Relaxed structures: P63/mmc Mg(10-11) on Pnma YF3(010)

6 cells of Mg(10-11) on 4 of YF3(010), with [1-210] along [100]; the film is strained by +4.6% and −5.0% in the plane and +0.8% along its normal. The learned potential PET-MAD placed the film on the substrate, for up to three pairs of terminations. DFT then relaxed up to 6 Å on each side of the interface, with the rest of the substrate held and the rest of the film rigid, and the same atoms of each slab alone.

The interface (F144Mg60Y48), relaxed in r2SCAN+rVV10:
252
Lattice="0 6.3697 0 -17.3585 0 0 0 0 46.08" pbc="T T F"
F -13.618 1.006 7.057
F -9.278 1.006 7.057
F -4.939 1.006 7.057
F -0.599 1.006 7.057
F -14.589 4.191 7.056
F -10.25 4.191 7.056
F -5.91 4.191 7.056
F -1.571 4.191 7.056
F -15.633 0.131 8.281
F -11.294 0.131 8.281
F -6.954 0.131 8.281
F -2.614 0.131 8.281
Y -14.847 2.375 8.325
Y -10.507 2.375 8.325
Y -6.168 2.375 8.325
Y -1.828 2.375 8.325
F -16.91 3.318 8.281
F -12.57 3.318 8.281
F -8.231 3.318 8.281
F -3.891 3.318 8.281
Y -13.36 5.559 8.324
Y -9.02 5.559 8.324
Y -4.68 5.559 8.324
Y -0.341 5.559 8.324
F -13.569 1.052 9.641
F -9.229 1.052 9.641
F -4.889 1.052 9.641
F -0.55 1.052 9.641
F -14.638 4.237 9.643
F -10.299 4.237 9.643
F -5.959 4.237 9.643
F -1.619 4.237 9.643
F -15.707 2.14 10.476
F -11.368 2.14 10.476
F -7.028 2.14 10.476
F -2.689 2.14 10.476
F -16.838 5.327 10.476
F -12.499 5.327 10.476
F -8.159 5.327 10.476
F -3.819 5.327 10.476
Y -17.086 0.836 11.768
Y -12.746 0.836 11.768
Y -8.407 0.836 11.768
Y -4.067 0.836 11.768
F -13.388 3.051 11.777
F -9.048 3.051 11.777
F -4.709 3.051 11.777
F -0.369 3.051 11.777
Y -15.465 4.021 11.768
Y -11.126 4.021 11.768
Y -6.786 4.021 11.768
Y -2.446 4.021 11.768
F -14.818 6.234 11.777
F -10.478 6.234 11.777
F -6.138 6.234 11.777
F -1.799 6.234 11.777
F -15.699 2.127 13.056
F -11.36 2.127 13.056
F -7.02 2.127 13.056
F -2.68 2.127 13.056
F -16.848 5.311 13.056
F -12.508 5.311 13.056
F -8.169 5.311 13.056
F -3.829 5.311 13.056
F -13.53 1.058 13.919
F -9.19 1.058 13.919
F -4.85 1.058 13.919
F -0.511 1.058 13.919
F -14.678 4.243 13.919
F -10.338 4.243 13.919
F -5.999 4.243 13.919
F -1.659 4.243 13.919
F -15.558 0.134 15.196
F -11.218 0.134 15.196
F -6.879 0.134 15.196
F -2.539 0.134 15.196
Y -14.917 2.351 15.196
Y -10.577 2.351 15.196
Y -6.238 2.351 15.196
Y -1.898 2.351 15.196
F -16.989 3.319 15.196
F -12.65 3.319 15.196
F -8.31 3.319 15.196
F -3.97 3.319 15.196
Y -13.29 5.535 15.196
Y -8.951 5.535 15.196
Y -4.611 5.535 15.196
Y -0.272 5.535 15.196
F -13.53 1.058 16.474
F -9.19 1.058 16.474
F -4.85 1.058 16.474
F -0.511 1.058 16.474
F -14.678 4.243 16.474
F -10.338 4.243 16.474
F -5.999 4.243 16.474
F -1.659 4.243 16.474
F -15.699 2.127 17.336
F -11.36 2.127 17.336
F -7.02 2.127 17.336
F -2.68 2.127 17.336
F -16.848 5.311 17.336
F -12.508 5.311 17.336
F -8.169 5.311 17.336
F -3.829 5.311 17.336
Y -17.087 0.834 18.614
Y -12.747 0.834 18.614
Y -8.408 0.834 18.614
Y -4.068 0.834 18.614
F -13.388 3.051 18.614
F -9.049 3.051 18.614
F -4.709 3.051 18.614
F -0.369 3.051 18.614
Y -15.46 4.019 18.614
Y -11.121 4.019 18.614
Y -6.781 4.019 18.614
Y -2.441 4.019 18.614
F -14.819 6.236 18.614
F -10.48 6.236 18.614
F -6.14 6.236 18.614
F -1.801 6.236 18.614
F -15.699 2.127 19.891
F -11.36 2.127 19.891
F -7.02 2.127 19.891
F -2.68 2.127 19.891
F -16.848 5.311 19.891
F -12.508 5.311 19.891
F -8.169 5.311 19.891
F -3.829 5.311 19.891
F -13.53 1.058 20.754
F -9.19 1.058 20.754
F -4.85 1.058 20.754
F -0.511 1.058 20.754
F -14.678 4.243 20.754
F -10.338 4.243 20.754
F -5.999 4.243 20.754
F -1.659 4.243 20.754
F -15.559 0.135 22.027
F -11.226 0.142 22.033
F -6.872 0.136 22.027
F -2.55 0.141 22.039
Y -14.912 2.356 22.029
Y -10.578 2.352 22.026
Y -6.229 2.35 22.038
Y -1.897 2.351 22.033
F -16.993 3.324 22.026
F -12.649 3.326 22.028
F -8.298 3.328 22.038
F -3.969 3.322 22.032
Y -13.3 5.538 22.038
Y -8.949 5.54 22.025
Y -4.614 5.537 22.042
Y -0.27 5.538 22.028
F -4.853 1.043 23.335
F -13.542 1.052 23.323
F -9.177 1.069 23.29
F -0.522 1.053 23.308
F -14.677 4.235 23.319
F -5.985 4.229 23.329
F -10.346 4.257 23.289
F -1.667 4.252 23.303
F -15.716 2.117 24.131
F -11.389 2.136 24.155
F -7.008 2.117 24.194
F -2.72 2.154 24.183
F -16.833 5.305 24.168
F -12.514 5.322 24.187
F -8.125 5.329 24.156
F -3.83 5.309 24.211
Y -17.052 0.814 25.445
Y -8.414 0.833 25.433
F -0.405 3.037 25.428
F -9.093 3.066 25.358
Y -11.12 4.024 25.414
Y -2.419 4.029 25.441
F -10.441 6.262 25.364
F -1.771 6.285 25.419
Y -12.749 0.838 25.469
Y -4.041 0.83 25.502
F -4.766 3.042 25.526
F -13.405 3.076 25.465
Y -15.495 3.979 25.478
Y -6.805 4.006 25.471
F -14.786 6.192 25.489
F -6.094 6.228 25.54
F -15.736 2.11 26.629
F -11.373 2.162 26.705
F -16.92 5.296 26.725
F -8.206 5.311 26.696
F -7.234 2.205 26.773
F -2.691 2.197 26.754
F -12.284 5.384 26.767
F -3.631 5.354 26.787
Mg -8.542 5.409 28.731
Mg -11.36 2.228 28.762
Mg -8.242 2.215 28.77
Mg -2.812 2.248 28.827
Mg -17.127 5.22 28.848
Mg -11.652 5.424 28.807
Mg -3.007 5.443 28.848
Mg -14.331 0.463 29.088
Mg -14.301 3.65 29.141
Mg -17.028 2.023 29.322
Mg -5.559 0.709 29.419
Mg -5.627 3.891 29.453
Mg -1.523 0.584 31.318
Mg -10.035 0.72 31.302
Mg -1.469 3.805 31.273
Mg -10.049 3.897 31.293
Mg -12.973 1.804 31.448
Mg -13.021 4.993 31.517
Mg -7.316 5.564 31.532
Mg -7.284 2.369 31.583
Mg -15.805 0.163 31.747
Mg -4.141 2.287 31.804
Mg -15.759 3.378 31.824
Mg -4.176 5.458 31.81
Mg -5.98 0.917 33.895
Mg -0.194 1.979 33.895
Mg -11.766 3.04 33.895
Mg -5.98 4.102 33.895
Mg -0.194 5.163 33.895
Mg -11.766 6.225 33.895
Mg -2.894 0.562 34.276
Mg -14.467 1.623 34.276
Mg -8.681 2.685 34.276
Mg -2.894 3.747 34.276
Mg -14.467 4.808 34.276
Mg -8.681 5.87 34.276
Mg -16.29 0.291 36.34
Mg -10.503 1.353 36.34
Mg -4.717 2.414 36.34
Mg -16.29 3.476 36.34
Mg -10.503 4.537 36.34
Mg -4.717 5.599 36.34
Mg -7.431 0.938 36.72
Mg -1.645 2 36.72
Mg -13.218 3.062 36.72
Mg -7.431 4.123 36.72
Mg -1.645 5.185 36.72
Mg -13.218 6.247 36.72
Mg -3.481 0.752 38.838
Mg -15.053 1.814 38.838
Mg -9.267 2.876 38.838
Mg -3.481 3.937 38.838
Mg -15.053 4.999 38.838
Mg -9.267 6.06 38.838
Mg -0.383 0.197 39.144
Mg -11.956 1.259 39.144
Mg -6.17 2.321 39.144
Mg -0.383 3.382 39.144
Mg -11.956 4.444 39.144
Mg -6.17 5.506 39.144

The strained slab of P63/mmc Mg(10-11) alone (Mg60), relaxed in r2SCAN+rVV10:
60
Lattice="0 6.3697 0 -17.3585 0 0 0 0 24" pbc="T T F"
Mg -14.281 0.239 6.873
Mg -8.495 1.298 6.873
Mg -2.71 2.355 6.873
Mg -14.28 3.424 6.872
Mg -8.495 4.483 6.874
Mg -2.71 5.54 6.874
Mg -5.398 0.754 7.186
Mg -16.968 1.822 7.188
Mg -11.183 2.88 7.184
Mg -5.398 3.939 7.186
Mg -16.969 5.006 7.186
Mg -11.183 6.065 7.185
Mg -1.447 0.561 9.336
Mg -13.02 1.626 9.338
Mg -7.234 2.686 9.338
Mg -1.447 3.746 9.337
Mg -13.019 4.811 9.337
Mg -7.233 5.87 9.339
Mg -15.723 0.143 9.714
Mg -9.938 1.203 9.713
Mg -4.151 2.265 9.714
Mg -15.723 3.329 9.714
Mg -9.938 4.388 9.714
Mg -4.152 5.45 9.713
Mg -5.975 0.933 11.813
Mg -0.189 1.994 11.813
Mg -11.761 3.056 11.813
Mg -5.975 4.117 11.813
Mg -0.189 5.179 11.813
Mg -11.761 6.241 11.813
Mg -2.889 0.577 12.194
Mg -14.462 1.639 12.194
Mg -8.676 2.7 12.194
Mg -2.889 3.762 12.194
Mg -14.462 4.824 12.194
Mg -8.676 5.885 12.194
Mg -16.285 0.306 14.258
Mg -10.498 1.368 14.258
Mg -4.712 2.43 14.258
Mg -16.285 3.491 14.258
Mg -10.498 4.553 14.258
Mg -4.712 5.615 14.258
Mg -7.426 0.954 14.638
Mg -1.64 2.016 14.638
Mg -13.213 3.077 14.638
Mg -7.426 4.139 14.638
Mg -1.64 5.2 14.638
Mg -13.213 6.262 14.638
Mg -3.476 0.768 16.756
Mg -15.049 1.83 16.756
Mg -9.262 2.891 16.756
Mg -3.476 3.953 16.756
Mg -15.049 5.014 16.756
Mg -9.262 6.076 16.756
Mg -0.379 0.213 17.061
Mg -11.951 1.275 17.061
Mg -6.165 2.336 17.061
Mg -0.379 3.398 17.061
Mg -11.951 4.46 17.061
Mg -6.165 5.521 17.061
